Relaxed structures from a DFT study of one CO molecule in hydrogenated amorphous silicon carbide (SiC:H) with 42% H (modelled as Si40C44H60)

They can include metastable forms, forms that only their symmetry keeps from distorting, and reference structures, such as a clean host or a free molecule. Many lattices were held, and may come from another functional. Learned potentials proposed many of the starting structures, and made any amorphous part.

A cell of the film with one added CO (45 C, 60 H, 1 O and 40 Si atoms), relaxed in r2SCAN+rVV10:
146
Lattice="11.2553 -0.079 0.1815 -0.0796 11.4437 -0.0946 0.1815 -0.0948 11.2771" pbc="T T T"
Si 0.402 6.78 0.038
C 0.789 2.992 0.052
H 6.093 7.76 0.106
C 2.009 5.891 0.343
C 6.625 2.821 0.373
C 1.692 0.092 0.609
H 9.588 5.566 0.575
H 1.785 8.85 0.684
H 3.255 3.562 0.884
Si 7.899 1.584 1.005
Si 1.912 4.179 0.988
H 2.711 6.458 0.962
H 4.343 10.033 1.005
C 9.371 2.81 1.088
H 4.456 1.686 1.212
H 6.397 3.511 1.201
Si 8.841 7.984 1.163
Si 11.016 11.253 1.204
H 7.624 5.784 1.321
Si 11.007 2.044 1.567
C 10.704 7.645 1.554
C 8.036 9.68 1.626
H 8.988 3.67 1.654
H -0.028 8.619 1.717
H 6.973 9.424 1.76
C 7.843 6.619 2
C 4.192 1.416 2.236
Si 2.374 0.742 2.261
H 6.879 6.994 2.355
H 10.687 6.965 2.42
H 5.4 10.371 2.519
C 7.406 0.958 2.774
C 0.871 1.861 2.828
H 4.024 4.192 2.773
C 1.475 4.633 2.781
H 0.422 4.973 2.756
H 8.375 6.214 2.87
Si 5.547 0.347 3.045
C 4.271 7.778 2.955
C 10.439 10.802 2.987
Si 8.498 10.888 3.035
H 2.068 5.511 3.058
Si 4.296 2.889 3.427
H 8.565 3.415 3.538
O 3.456 7.848 3.746
H 9.666 8.154 3.826
H 2.115 10.079 3.789
C 2.021 11.168 3.765
Si 1.439 3.181 3.922
Si 0.369 0.513 4.007
Si 7.547 2.418 3.954
Si 10.152 9.46 4.339
C 5.868 3.122 4.358
H 6.069 5.894 4.356
H 6.978 8.206 4.63
C 2.997 2.464 4.705
C 5.031 0.325 4.875
C 8.638 10.402 4.873
Si 3.156 0.584 5.125
H 9.795 4.696 5.112
H 3.289 5.431 5.138
H 5.217 10.783 5.166
Si 5.732 4.761 5.261
H 0.877 8.578 5.364
Si 5.861 1.795 5.724
C 7.808 1.86 5.728
Si 7.615 9.075 5.663
Si 0.094 3.09 5.752
H 10.225 6.645 5.801
C 11.201 9.009 5.834
C 10.966 1.081 5.93
C 3.947 4.979 5.895
Si 9.103 0.492 6.1
C 9.887 4.166 6.067
H 0.225 9.99 6.207
Si 3.239 3.289 6.335
H 4.414 8.306 6.549
Si 8.276 3.455 6.648
H 6.23 10.958 6.649
H 4.006 5.702 6.713
C 6.815 4.749 6.801
H 10.158 4.923 6.81
Si 10.211 7.705 6.838
C 6.563 9.95 6.837
C 2.572 0.262 6.945
H 2.508 8.988 6.912
C 1.472 3.081 7.102
C 8.408 8.101 7.136
C 4.785 2.366 7.175
Si 1.028 1.225 7.277
H 2.803 7.144 7.513
Si 5.244 8.992 7.572
Si 7.303 6.495 7.734
H 0.182 6.1 7.849
C 8.771 0.044 7.896
Si 2.633 10.096 7.876
H 8.657 2.941 7.988
H 1.252 3.619 8.034
Si 3.978 0.875 8.064
Si 5.783 3.694 8.094
Si 7.875 9.848 8.12
H 7.923 0.689 8.192
H 2.371 5.737 8.418
C 10.975 6.957 8.402
H 10.479 9.779 8.437
C 4.398 10.487 8.408
H 9.585 0.338 8.547
C 2.726 6.774 8.543
C 5.924 7.525 8.638
H 8.4 4.481 8.731
H 6.76 2.914 8.892
C 0.498 0.855 9.066
C 8.204 5.502 9.053
H 3.02 2.672 9.179
C 4.815 4.698 9.35
Si 4.465 6.536 9.311
Si 1.199 7.697 9.256
H 10.842 1.356 9.44
C 1.596 9.557 9.376
H 3.839 4.226 9.501
Si 11.261 10.451 9.509
C 3.307 1.707 9.62
H 10.155 3.071 9.582
Si 9.682 6.352 9.691
C 7.17 9.951 9.927
H 7.572 5.421 9.951
Si 5.36 10.591 10.014
H 9.287 8.61 10.085
Si 7.009 8.114 10.175
H 4.114 1.95 10.316
H 5.342 4.52 10.299
H 5.571 0.568 10.49
Si 1.708 1.371 10.499
C 8.813 7.743 10.541
H 2.627 5.753 10.624
H 4.373 6.908 10.734
H 7.295 3.308 10.863
Si 10.585 3.522 10.934
C 10.499 5.355 11.037
H 4.479 8.62 11.146
Si 2.439 9.86 11.076
C 10.27 10.351 11.077
H 5.868 2.352 11.247
C 4.292 9.697 11.237
H 10.422 9.289 11.293
Si 8.381 10.656 11.296

A cell of the film with one added CO (45 C, 60 H, 1 O and 40 Si atoms), relaxed in r2SCAN+rVV10:
146
Lattice="11.2553 -0.079 0.1815 -0.0796 11.4437 -0.0946 0.1815 -0.0948 11.2771" pbc="T T T"
C 0.805 3.002 0.049
Si 0.387 6.787 0.027
C 2.002 5.915 0.341
C 6.62 2.842 0.401
C 1.693 0.099 0.601
H 9.582 5.563 0.556
H 1.79 8.86 0.679
H 3.302 3.59 0.807
Si 7.895 1.586 0.996
Si 1.954 4.188 0.964
H 2.692 6.49 0.968
H 4.354 10.032 0.988
C 9.376 2.806 1.073
Si 8.799 7.989 1.112
H 4.467 1.669 1.199
H 6.395 3.507 1.25
Si 11.018 11.261 1.191
H 6.666 6.791 1.443
C 10.66 7.659 1.518
Si 11.016 2.053 1.562
H 8.998 3.668 1.637
C 8.027 9.686 1.593
H 6.96 9.449 1.733
H 7.978 5.661 1.764
H 11.158 8.577 1.84
C 7.663 6.703 1.882
C 4.201 1.398 2.222
Si 2.379 0.745 2.251
H 10.674 7.001 2.395
H 5.387 10.341 2.523
H 4.073 4.161 2.737
H 0.594 5.095 2.749
C 7.4 0.931 2.759
C 0.875 1.871 2.826
C 1.592 4.639 2.773
Si 5.547 0.32 3.032
H 2.287 5.441 3.041
H 7.541 6.898 2.952
C 10.446 10.805 2.972
Si 8.502 10.878 3.013
Si 4.315 2.869 3.414
H 8.608 3.304 3.497
O 9.771 5.345 3.587
C 2.028 11.163 3.748
H 9.692 8.155 3.811
H 2.124 10.072 3.756
Si 7.559 2.381 3.945
Si 1.447 3.196 3.913
Si 0.38 0.514 3.997
C 8.969 5.753 4.291
Si 10.168 9.464 4.326
C 5.886 3.104 4.352
H 6.063 5.885 4.364
H 6.974 8.21 4.608
C 3.004 2.453 4.692
C 5.04 0.313 4.864
C 8.649 10.392 4.853
Si 3.165 0.572 5.111
H 3.306 5.405 5.132
H 5.216 10.768 5.151
Si 5.746 4.742 5.259
H 0.888 8.591 5.373
Si 7.624 9.065 5.64
Si 5.88 1.776 5.717
C 7.833 1.845 5.717
Si 0.129 3.077 5.791
H 10.322 6.65 5.832
C 11.209 9.022 5.831
C 10.992 1.069 5.922
C 3.962 4.957 5.892
H 10.062 5.028 6.048
Si 9.126 0.481 6.081
H 0.229 10.01 6.195
Si 3.269 3.263 6.326
H 4.413 8.333 6.49
C 9.985 4.069 6.556
H 6.25 10.958 6.619
Si 8.254 3.396 6.733
H 4.017 5.681 6.709
C 6.813 4.72 6.811
C 6.576 9.948 6.811
C 2.585 0.238 6.929
Si 10.226 7.724 6.851
H 2.501 8.972 6.914
C 1.537 3.045 7.101
C 8.413 8.082 7.11
C 4.806 2.34 7.166
Si 1.055 1.206 7.272
H 2.774 7.165 7.488
Si 5.246 8.994 7.528
H 10.238 4.286 7.603
Si 7.299 6.471 7.715
H 0.18 6.124 7.832
C 8.795 0.029 7.872
Si 2.638 10.084 7.869
H 1.303 3.603 8.017
Si 3.987 0.858 8.05
H 8.411 2.797 8.081
Si 5.747 3.691 8.107
Si 7.883 9.847 8.092
H 7.946 0.671 8.167
H 2.354 5.756 8.394
C 10.971 6.969 8.406
H 10.493 9.782 8.427
C 4.406 10.474 8.387
H 9.604 0.321 8.53
C 2.707 6.793 8.518
C 5.916 7.521 8.586
H 8.333 4.451 8.787
H 6.66 2.946 8.994
C 0.509 0.857 9.057
C 8.178 5.491 9.066
H 3.042 2.659 9.17
C 4.724 4.707 9.303
Si 4.447 6.553 9.274
Si 1.192 7.709 9.255
H 10.854 1.363 9.417
H 3.716 4.286 9.361
C 1.6 9.565 9.373
Si 11.268 10.457 9.502
C 3.319 1.691 9.609
H 10.169 3.065 9.573
Si 9.67 6.346 9.674
C 7.175 9.967 9.888
H 7.55 5.463 9.973
H 9.284 8.612 10.047
Si 5.367 10.599 9.988
Si 6.999 8.134 10.108
H 4.13 1.928 10.303
H 5.169 4.473 10.282
H 5.587 0.578 10.454
Si 1.718 1.374 10.491
C 8.795 7.749 10.495
H 2.625 5.8 10.624
H 4.369 6.93 10.697
H 7.286 3.355 10.909
Si 10.596 3.523 10.924
C 10.494 5.356 11.02
H 4.476 8.636 11.11
Si 2.443 9.869 11.07
C 10.268 10.36 11.062
C 4.298 9.713 11.218
H 5.862 2.385 11.268
H 6.221 7.732 11.292
H 10.413 9.297 11.278
Si 8.378 10.666 11.269

A cell of the film with one added CO (45 C, 60 H, 1 O and 40 Si atoms), relaxed in r2SCAN+rVV10:
146
Lattice="11.2553 -0.079 0.1815 -0.0796 11.4437 -0.0946 0.1815 -0.0948 11.2771" pbc="T T T"
C 0.838 2.948 0.04
Si 0.452 6.736 0.025
H 6.145 7.716 0.094
C 2.059 5.846 0.328
C 6.674 2.777 0.361
C 1.741 0.049 0.597
H 9.637 5.523 0.562
H 1.836 8.806 0.672
H 3.303 3.516 0.872
H 2.765 6.414 0.943
Si 7.948 1.54 0.993
Si 1.961 4.135 0.976
H 4.392 10 0.993
C 9.419 2.766 1.076
Si 8.892 7.939 1.148
H 4.506 1.64 1.2
H 6.451 3.469 1.188
Si 11.065 11.209 1.192
H 7.635 5.761 1.284
C 10.756 7.603 1.54
Si 11.055 2 1.555
H 9.036 3.626 1.642
C 8.086 9.635 1.613
H 0.022 8.58 1.7
H 7.023 9.378 1.746
C 7.896 6.569 1.981
Si 2.422 0.698 2.249
C 4.242 1.37 2.224
H 10.74 6.927 2.408
H 6.954 6.953 2.382
H 5.447 10.324 2.512
H 0.473 4.933 2.744
C 7.454 0.912 2.762
C 0.919 1.818 2.816
H 4.074 4.147 2.759
C 1.525 4.591 2.769
H 8.45 6.125 2.818
C 4.364 7.714 2.933
Si 5.595 0.301 3.035
H 2.12 5.468 3.044
Si 8.547 10.844 3.023
C 10.488 10.758 2.975
Si 4.345 2.844 3.415
H 8.614 3.368 3.526
O 3.574 7.855 3.739
H 9.714 8.11 3.812
H 2.164 10.036 3.777
C 2.07 11.125 3.753
Si 7.596 2.372 3.942
Si 1.488 3.138 3.91
Si 0.418 0.469 3.995
C 5.917 3.077 4.346
H 6.121 5.848 4.345
Si 10.201 9.416 4.325
H 7.025 8.163 4.617
C 3.046 2.421 4.693
C 5.079 0.281 4.864
C 8.687 10.357 4.86
Si 3.204 0.54 5.113
H 9.843 4.652 5.1
H 3.339 5.388 5.125
Si 5.782 4.716 5.249
H 5.264 10.739 5.155
H 0.926 8.534 5.351
Si 5.91 1.75 5.712
C 7.857 1.815 5.716
Si 0.143 3.047 5.739
Si 7.665 9.03 5.651
H 10.274 6.6 5.789
C 11.251 8.965 5.82
C 11.015 1.037 5.918
C 3.997 4.936 5.882
Si 9.152 0.447 6.087
C 9.936 4.122 6.054
H 0.275 9.947 6.193
Si 3.288 3.246 6.323
H 4.463 8.264 6.537
Si 8.325 3.41 6.636
H 6.28 10.915 6.636
H 4.056 5.659 6.7
C 6.864 4.704 6.789
H 10.206 4.879 6.798
Si 10.261 7.661 6.825
C 6.613 9.906 6.825
C 2.621 0.218 6.933
H 2.558 8.944 6.9
C 1.521 3.037 7.089
C 8.458 8.057 7.123
C 4.834 2.323 7.163
Si 1.077 1.181 7.265
H 2.853 7.099 7.499
Si 5.294 8.949 7.559
Si 7.353 6.451 7.721
H 0.233 6.056 7.836
C 8.821 0 7.884
Si 2.682 10.052 7.864
H 8.706 2.896 7.976
H 1.3 3.575 8.021
Si 4.027 0.831 8.052
Si 5.832 3.651 8.083
Si 7.925 9.804 8.108
H 7.973 0.644 8.18
H 2.421 5.693 8.405
C 11.025 6.913 8.389
H 10.53 9.735 8.425
C 4.447 10.444 8.395
H 9.636 0.293 8.535
C 2.776 6.73 8.53
C 5.974 7.481 8.625
H 8.45 4.437 8.719
H 6.809 2.869 8.88
C 8.255 5.458 9.04
C 0.547 0.812 9.054
H 3.069 2.629 9.167
Si 1.25 7.653 9.243
C 4.867 4.656 9.34
Si 4.515 6.493 9.299
H 10.891 1.312 9.428
C 1.646 9.514 9.364
H 3.894 4.181 9.498
Si 11.311 10.407 9.497
C 3.356 1.663 9.608
H 10.204 3.027 9.571
Si 9.733 6.308 9.678
H 7.623 5.376 9.939
C 7.219 9.907 9.915
Si 5.41 10.549 10.001
H 9.338 8.567 10.07
Si 7.059 8.07 10.162
H 4.164 1.905 10.304
H 5.4 4.481 10.287
H 5.623 0.526 10.473
Si 1.757 1.327 10.487
C 8.864 7.7 10.527
H 2.674 5.705 10.608
H 4.421 6.868 10.721
H 7.343 3.26 10.848
Si 10.634 3.478 10.922
C 10.548 5.312 11.025
H 4.533 8.58 11.141
Si 2.489 9.816 11.064
C 10.32 10.308 11.064
H 5.915 2.309 11.24
C 4.343 9.657 11.226
H 10.472 9.245 11.28
Si 8.431 10.612 11.283

A cell of the film with one added CO (45 C, 60 H, 1 O and 40 Si atoms), relaxed in r2SCAN+rVV10:
146
Lattice="11.2553 -0.079 0.1815 -0.0796 11.4437 -0.0946 0.1815 -0.0948 11.2771" pbc="T T T"
C 0.784 2.991 0.024
Si 0.365 6.773 0.01
C 1.982 5.904 0.325
C 6.605 2.831 0.376
H 9.556 5.548 0.515
C 1.678 0.093 0.581
H 1.765 8.856 0.663
H 3.265 3.577 0.816
Si 7.879 1.576 0.974
Si 1.918 4.181 0.952
H 2.668 6.479 0.957
H 4.343 10.001 0.963
C 9.359 2.795 1.053
H 6.757 6.529 1.127
Si 8.773 7.967 1.078
H 4.446 1.67 1.178
H 6.381 3.498 1.223
Si 11.004 11.249 1.173
Si 10.998 2.041 1.539
C 10.626 7.619 1.508
H 8.984 3.657 1.621
C 8.005 9.667 1.571
H 6.938 9.434 1.713
H 8.089 5.637 1.832
C 7.636 6.631 1.768
H 11.125 8.522 1.87
Si 2.362 0.74 2.23
C 4.182 1.399 2.202
H 10.613 6.928 2.365
H 5.367 10.341 2.495
C 7.385 0.924 2.737
H 4.034 4.166 2.732
H 0.499 5.038 2.738
C 0.856 1.863 2.805
C 1.524 4.632 2.755
H 7.271 6.892 2.764
Si 5.528 0.318 3.009
H 2.178 5.468 3.025
C 10.43 10.794 2.951
Si 8.485 10.864 2.991
Si 4.291 2.868 3.395
H 8.606 3.302 3.48
H 2.109 10.065 3.733
C 2.012 11.155 3.726
C 9.412 5.375 3.767
H 9.693 8.146 3.796
Si 7.541 2.375 3.922
Si 1.421 3.188 3.897
Si 0.363 0.504 3.975
C 5.869 3.104 4.328
Si 10.154 9.457 4.308
O 8.567 5.775 4.415
H 5.997 5.891 4.357
H 6.962 8.2 4.571
C 2.982 2.446 4.673
C 5.022 0.309 4.841
C 8.631 10.383 4.829
Si 3.146 0.565 5.09
H 3.276 5.394 5.123
H 5.202 10.764 5.128
Si 5.713 4.737 5.246
H 0.882 8.621 5.368
Si 7.611 9.05 5.611
Si 5.862 1.772 5.694
C 7.817 1.842 5.692
Si 0.107 3.066 5.776
H 10.384 6.644 5.808
C 11.194 9.037 5.82
C 10.974 1.06 5.901
C 3.931 4.944 5.883
Si 9.109 0.473 6.055
H 10.053 5.027 6.054
H 0.193 10.028 6.186
Si 3.245 3.251 6.31
C 9.968 4.062 6.548
H 4.396 8.318 6.472
H 6.238 10.94 6.592
Si 8.235 3.391 6.714
H 3.987 5.667 6.702
C 6.789 4.712 6.792
Si 10.227 7.711 6.82
C 6.562 9.929 6.784
C 2.568 0.227 6.908
H 2.485 8.96 6.897
C 4.788 2.331 7.144
C 1.515 3.031 7.085
C 8.404 8.058 7.07
Si 1.036 1.193 7.253
H 2.764 7.16 7.483
Si 5.23 8.982 7.507
H 10.225 4.257 7.598
Si 7.283 6.46 7.693
C 8.779 0.02 7.844
H 0.173 6.12 7.81
Si 2.621 10.073 7.849
Si 3.97 0.847 8.028
H 1.282 3.59 8.001
H 7.926 0.658 8.142
H 8.386 2.786 8.06
Si 5.728 3.681 8.088
Si 7.873 9.836 8.063
H 2.341 5.751 8.385
C 10.963 6.965 8.385
H 10.47 9.768 8.415
C 4.391 10.463 8.364
H 9.587 0.313 8.503
C 2.695 6.787 8.512
C 5.902 7.511 8.567
H 8.319 4.441 8.765
C 0.49 0.844 9.038
H 6.641 2.936 8.974
C 8.164 5.482 9.042
H 3.028 2.649 9.15
Si 1.176 7.701 9.241
H 3.693 4.279 9.335
C 4.704 4.693 9.285
Si 4.437 6.541 9.263
H 10.836 1.351 9.397
C 1.584 9.557 9.355
Si 11.25 10.444 9.485
C 3.303 1.68 9.588
H 10.14 3.042 9.554
Si 9.659 6.339 9.643
C 7.163 9.963 9.86
H 7.541 5.456 9.95
H 9.275 8.608 10.009
Si 5.351 10.588 9.965
Si 6.987 8.132 10.083
H 4.113 1.915 10.283
H 5.142 4.451 10.265
H 5.568 0.565 10.438
Si 1.701 1.364 10.469
C 8.786 7.746 10.46
H 2.61 5.79 10.611
H 4.369 6.909 10.69
H 7.272 3.343 10.883
Si 10.575 3.509 10.9
C 10.477 5.342 10.987
C 10.254 10.345 11.049
H 4.45 8.62 11.069
Si 2.426 9.862 11.052
H 5.848 2.373 11.243
C 4.28 9.697 11.192
Si 8.363 10.652 11.248
H 6.211 7.755 11.276
H 10.398 9.282 11.266

A cell of the film with one added CO (45 C, 60 H, 1 O and 40 Si atoms), relaxed in r2SCAN+rVV10:
146
Lattice="11.3069 0.6532 0.2007 0.643 11.8084 0.0345 0.1989 0.0314 11.1319" pbc="T T T"
Si 8.937 5.254 0.348
C 3.965 2.876 0.409
H 11.132 6.165 0.532
H 3.044 10.404 0.461
C 10.316 12.179 0.549
H 3.56 1.885 0.616
H 1.621 6.121 0.689
Si 9.069 2.148 0.801
C 7.149 2.271 0.775
Si 5.692 5.442 0.941
H 5.405 6.909 0.935
Si 1.454 8.534 0.878
C 10.852 9.273 1.056
Si 6.553 0.573 1.235
C 10.331 6.086 1.277
O 0.986 2.041 1.37
H 1.562 4.531 1.554
C 7.441 5.126 1.616
H 5.533 10.257 1.663
H 5.208 0.701 1.809
Si 3.973 4.067 1.836
C 8.188 8.241 1.856
Si 10.076 7.82 2.038
Si 10.069 10.935 2.005
C 0.677 1.183 2.053
H 10.714 5.437 2.071
H 3.133 1.008 2.166
Si 7.474 3.349 2.292
C 2.269 4.641 2.376
C 9.263 2.825 2.537
C 8.221 11.415 2.538
H 10.017 3.604 2.639
C 2.146 8.552 2.606
H 2.263 5.668 2.741
Si 7.558 6.643 2.683
C 5.622 9.967 2.721
H 2.835 7.72 2.799
H 5.026 9.056 2.799
H 2.705 9.482 2.769
Si 7.496 9.727 3.011
C 3.477 1.078 3.197
H 1.922 3.993 3.187
H 0.459 6.212 3.271
H 9.37 2.11 3.353
Si 4.62 2.602 3.462
H 5.33 5.865 3.486
C 6.523 2.487 3.603
H 5.402 7.612 3.639
H 8.674 6.423 3.653
C 5.997 6.705 3.726
H 2.585 1.282 3.815
C 11.01 7.608 3.775
Si 0.726 8.548 3.802
C 10.897 10.675 3.761
Si 4.852 11.277 3.861
H 11.509 11.565 3.997
Si 7.09 0.739 4.067
H 8.056 4.887 4.56
H 3.794 10.566 4.645
H 3.307 5.618 4.878
C 8.036 9.64 4.912
H 0.935 4.255 4.985
C 6.15 11.918 5.003
H 9.292 1.304 5.172
C 4.498 3.189 5.224
H 1.306 8.683 5.168
Si 9.639 10.679 5.217
Si 6.395 3.344 5.26
C 8.458 0.618 5.359
C 7.463 4.841 5.49
Si 6.595 6.49 5.471
Si 10.399 7.169 5.604
H 1.463 2.746 5.693
C 1.472 3.834 5.847
Si 3.257 4.435 5.789
Si 8.283 8.021 5.839
Si 6.716 10.5 6.049
Si 4.879 1.514 6.076
H 9.47 3.329 6.127
H 2.602 0.73 6.296
H 11.478 7.887 6.329
H 5.628 9.501 6.3
H 5.476 6.568 6.446
C 6.532 2.135 6.646
Si 8.807 4.513 6.753
C 3.378 0.975 7.034
H 10.921 9.498 7.01
C 10.206 10.322 6.996
H 0.766 11.716 7.014
Si 7.773 0.844 7.109
H 3.62 4.977 7.119
C 10.164 5.803 7.067
H 11.097 2.509 7.289
Si 0.412 4.164 7.381
H 2.643 7.982 7.463
H 2.977 1.766 7.677
C 8.347 8.136 7.712
C 7.423 11.143 7.697
H 4.166 11.888 7.671
H 5.456 4.272 7.832
Si 11.043 11.647 8.01
Si 6.412 3.165 8.08
Si 8.74 9.85 8.136
C 11.095 3.15 8.174
H 7.373 7.904 8.154
H 11.491 8.415 8.236
H 6.531 6.253 8.32
C 8.058 3.997 8.386
H 3.165 10.595 8.463
H 0.544 2.062 8.643
Si 9.652 7.001 8.551
C 2.752 7.895 8.556
C 9.002 0.993 8.686
H 3.811 7.664 8.748
H 2.456 4.271 8.764
C 1.497 4.805 8.836
H 4.595 2.156 9.041
Si 9.449 2.907 9.058
C 11.208 7.881 9.157
Si 2.359 9.628 9.234
Si 6.479 11.915 9.23
C 5.656 1.969 9.262
Si 7.296 5.465 9.311
Si 1.614 6.614 9.341
H 5.139 11.28 9.35
C 11.86 10.764 9.415
H 0.992 4.373 9.72
H 5.017 4.906 9.885
C 9.13 9.766 9.976
C 8.621 6.527 10.133
H 0.849 0.744 10.189
Si 10.857 9.355 10.232
Si 9.182 11.634 10.313
C 5.977 4.734 10.396
Si 0.904 11.249 10.634
H 3.594 3.308 10.688
H 6.714 8.536 10.7
Si 5.914 2.882 10.835
C 9.795 3.562 10.814
C 7.371 11.565 10.802
H 10.89 3.663 10.887
Si 8.167 8.324 10.968
H 7.184 10.51 11.004
C 2.126 6.941 11.137
H 3.231 6.926 11.149
C 2.335 10.069 11.1

A cell of the film with one added CO (45 C, 60 H, 1 O and 40 Si atoms), relaxed in r2SCAN+rVV10:
146
Lattice="11.3069 0.6532 0.2007 0.643 11.8084 0.0345 0.1989 0.0314 11.1319" pbc="T T T"
C 3.976 2.857 0.412
Si 8.927 5.266 0.351
H 11.113 6.182 0.53
H 3.043 10.397 0.506
H 3.582 1.863 0.632
C 10.314 12.188 0.569
H 1.616 6.108 0.707
Si 9.074 2.156 0.813
C 7.152 2.281 0.775
Si 5.665 5.461 0.931
H 5.377 6.927 0.924
Si 1.451 8.526 0.901
C 10.849 9.278 1.072
Si 6.554 0.585 1.241
C 10.318 6.098 1.281
H 1.532 4.36 1.46
C 7.416 5.147 1.609
H 5.543 10.258 1.656
H 5.207 0.712 1.814
Si 3.957 4.062 1.825
C 8.181 8.254 1.864
Si 10.066 7.825 2.049
Si 10.066 10.938 2.017
H 10.709 5.448 2.07
H 2.994 1.103 2.255
Si 7.469 3.376 2.279
C 2.194 4.497 2.319
C 9.257 2.861 2.533
C 8.221 11.425 2.546
H 10.031 3.623 2.629
C 2.142 8.513 2.628
C 0.524 1.061 2.74
H 2.083 5.506 2.716
Si 7.545 6.656 2.684
C 5.624 9.981 2.718
H 2.8 7.653 2.813
H 5.025 9.073 2.805
H 2.733 9.42 2.805
Si 7.495 9.739 3.019
H 1.874 3.794 3.096
C 3.494 1.121 3.227
H 0.433 6.186 3.284
H 9.314 2.172 3.373
Si 4.644 2.632 3.462
H 5.322 5.876 3.493
C 6.543 2.508 3.604
H 8.663 6.426 3.646
C 5.988 6.716 3.733
H 5.391 7.622 3.652
O 0.393 1.293 3.849
C 10.997 7.593 3.787
Si 0.719 8.523 3.817
C 10.888 10.649 3.777
Si 4.859 11.302 3.845
H 2.713 1.325 3.973
Si 7.097 0.753 4.07
H 11.506 11.515 4.057
H 8.07 4.908 4.57
H 3.79 10.593 4.619
H 3.282 5.614 4.811
C 8.029 9.65 4.924
H 0.937 4.197 4.984
C 6.151 11.936 5.001
H 9.307 1.302 5.178
C 4.515 3.217 5.225
H 1.297 8.671 5.183
Si 9.634 10.678 5.233
Si 6.411 3.362 5.263
C 8.466 0.624 5.363
C 7.475 4.859 5.498
Si 6.591 6.499 5.477
Si 10.387 7.172 5.616
H 1.509 2.743 5.758
Si 3.261 4.463 5.767
Si 8.274 8.031 5.85
C 1.489 3.835 5.862
Si 4.886 1.536 6.074
H 9.476 3.341 6.136
Si 6.711 10.518 6.055
H 2.609 0.738 6.304
H 11.455 7.907 6.339
H 5.616 9.527 6.308
H 5.471 6.57 6.45
C 6.543 2.148 6.645
Si 8.814 4.526 6.763
C 3.388 0.99 7.036
H 10.926 9.511 7.026
C 10.212 10.336 7.013
H 0.771 11.73 7.024
Si 7.781 0.856 7.114
H 3.629 5.055 7.075
C 10.171 5.815 7.079
H 11.102 2.526 7.297
Si 0.423 4.177 7.39
H 2.651 8.005 7.494
H 2.985 1.777 7.683
C 8.349 8.149 7.721
C 7.427 11.157 7.7
H 4.186 11.902 7.672
H 5.458 4.28 7.827
Si 11.052 11.665 8.028
Si 6.417 3.176 8.079
Si 8.743 9.863 8.145
C 11.101 3.163 8.185
H 7.377 7.918 8.169
H 11.501 8.429 8.248
H 6.529 6.265 8.321
C 8.061 4.009 8.394
H 3.185 10.614 8.513
Si 9.656 7.016 8.562
C 2.756 7.915 8.587
C 9.006 1.007 8.695
H 0.549 2.071 8.654
H 2.48 4.302 8.749
C 1.514 4.82 8.838
H 3.815 7.683 8.78
H 4.601 2.165 9.039
Si 9.454 2.919 9.068
C 11.214 7.899 9.171
Si 6.485 11.927 9.233
C 5.664 1.979 9.258
Si 7.292 5.478 9.314
Si 2.366 9.647 9.271
Si 1.617 6.626 9.358
C 11.872 10.799 9.445
H 5.146 11.292 9.353
H 1.026 4.373 9.724
H 5.01 4.902 9.871
C 9.134 9.78 9.985
C 8.618 6.54 10.137
Si 10.863 9.375 10.247
H 0.882 0.781 10.308
Si 9.187 11.648 10.326
C 5.967 4.742 10.392
H 3.596 3.279 10.692
H 6.715 8.552 10.704
Si 0.918 11.27 10.688
Si 5.919 2.886 10.832
C 9.797 3.573 10.825
C 7.374 11.578 10.807
H 10.893 3.678 10.906
Si 8.168 8.339 10.974
H 7.185 10.523 11.008
C 2.335 10.067 11.141
C 2.12 6.933 11.159
H 3.226 6.922 11.173
